Relaxed structures: Sr(111) on CaF2(110) (fluorite structure)

The metal film is strained to fit the substrate, and the learned potential PET-MAD placed it. DFT then relaxed the substrate's upper half and the film's two nearest planes, with the rest of the film rigid.

The substrate's slab alone (30 Ca and 60 F atoms), relaxed in r2SCAN+rVV10:
90
Lattice="7.6596 0 0 0 16.2485 0 0 0 31.99" pbc="T T F"
F 1.915 1.294 5.5
F 5.745 1.294 5.5
F 1.915 4.127 5.501
F 5.745 4.127 5.501
F 1.915 6.711 5.5
F 5.745 6.711 5.5
F 1.915 9.543 5.501
F 5.745 9.543 5.501
F 1.915 12.127 5.5
F 5.745 12.127 5.5
F 1.915 14.96 5.501
F 5.745 14.96 5.501
Ca 0 0.003 5.657
Ca 3.83 0.003 5.657
Ca 0 5.419 5.657
Ca 3.83 5.419 5.657
Ca 0 10.835 5.657
Ca 3.83 10.835 5.657
F 0 1.362 7.443
F 3.83 1.362 7.443
Ca 1.915 2.71 7.361
Ca 5.745 2.71 7.361
F 0 4.058 7.443
F 3.83 4.058 7.443
F 0 6.779 7.443
F 3.83 6.779 7.443
Ca 1.915 8.126 7.361
Ca 5.745 8.126 7.361
F 0 9.475 7.443
F 3.83 9.475 7.443
F 0 12.195 7.443
F 3.83 12.195 7.443
Ca 1.915 13.542 7.361
Ca 5.745 13.542 7.361
F 0 14.891 7.443
F 3.83 14.891 7.443
Ca 0 0 9.341
Ca 3.83 0 9.341
F 1.915 1.354 9.341
F 5.745 1.354 9.341
F 1.915 4.062 9.341
F 5.745 4.062 9.341
Ca 0 5.416 9.341
Ca 3.83 5.416 9.341
F 1.915 6.77 9.341
F 5.745 6.77 9.341
F 1.915 9.478 9.341
F 5.745 9.478 9.341
Ca 0 10.832 9.341
Ca 3.83 10.832 9.341
F 1.915 12.186 9.341
F 5.745 12.186 9.341
F 1.915 14.894 9.341
F 5.745 14.894 9.341
F 0 1.36 11.239
F 3.83 1.36 11.239
F 0 4.056 11.239
F 3.83 4.056 11.239
F 0 6.776 11.239
F 3.83 6.776 11.239
F 0 9.473 11.239
F 3.83 9.473 11.239
F 0 12.192 11.239
F 3.83 12.192 11.239
F 0 14.889 11.239
F 3.83 14.889 11.239
Ca 1.915 2.708 11.321
Ca 5.745 2.708 11.321
Ca 1.915 8.125 11.321
Ca 5.745 8.125 11.321
Ca 1.915 13.541 11.321
Ca 5.745 13.541 11.321
Ca 0 0.001 13.025
Ca 3.83 0.001 13.025
Ca 0 5.417 13.025
Ca 3.83 5.417 13.025
Ca 0 10.833 13.025
Ca 3.83 10.833 13.025
F 1.915 1.293 13.18
F 5.745 1.293 13.18
F 1.915 4.126 13.18
F 5.744 4.126 13.18
F 1.915 6.71 13.18
F 5.745 6.71 13.18
F 1.915 9.542 13.18
F 5.744 9.542 13.18
F 1.915 12.126 13.18
F 5.745 12.126 13.18
F 1.915 14.958 13.18
F 5.744 14.958 13.18

The strained film alone (32 Sr atoms), relaxed in r2SCAN+rVV10:
32
Lattice="7.6596 0 0 0 16.2485 0 0 0 31.99" pbc="T T F"
Sr 6.749 1.725 15.419
Sr 2.919 3.756 15.419
Sr 6.749 5.787 15.419
Sr 2.919 7.818 15.419
Sr 6.749 9.849 15.419
Sr 2.919 11.88 15.419
Sr 6.749 13.911 15.419
Sr 2.919 15.942 15.419
Sr 1.458 1.724 18.88
Sr 5.288 3.755 18.88
Sr 1.458 5.786 18.88
Sr 5.288 7.817 18.88
Sr 1.458 9.848 18.88
Sr 5.288 11.879 18.88
Sr 1.458 13.91 18.88
Sr 5.288 15.941 18.88
Sr 3.808 1.72 22.386
Sr 7.638 3.751 22.386
Sr 3.808 5.782 22.386
Sr 7.638 7.813 22.386
Sr 3.808 9.844 22.386
Sr 7.638 11.875 22.386
Sr 3.808 13.906 22.386
Sr 7.638 15.937 22.386
Sr 6.362 1.72 25.888
Sr 2.532 3.751 25.888
Sr 6.362 5.782 25.888
Sr 2.532 7.813 25.888
Sr 6.362 9.844 25.888
Sr 2.532 11.875 25.888
Sr 6.362 13.906 25.888
Sr 2.532 15.937 25.888
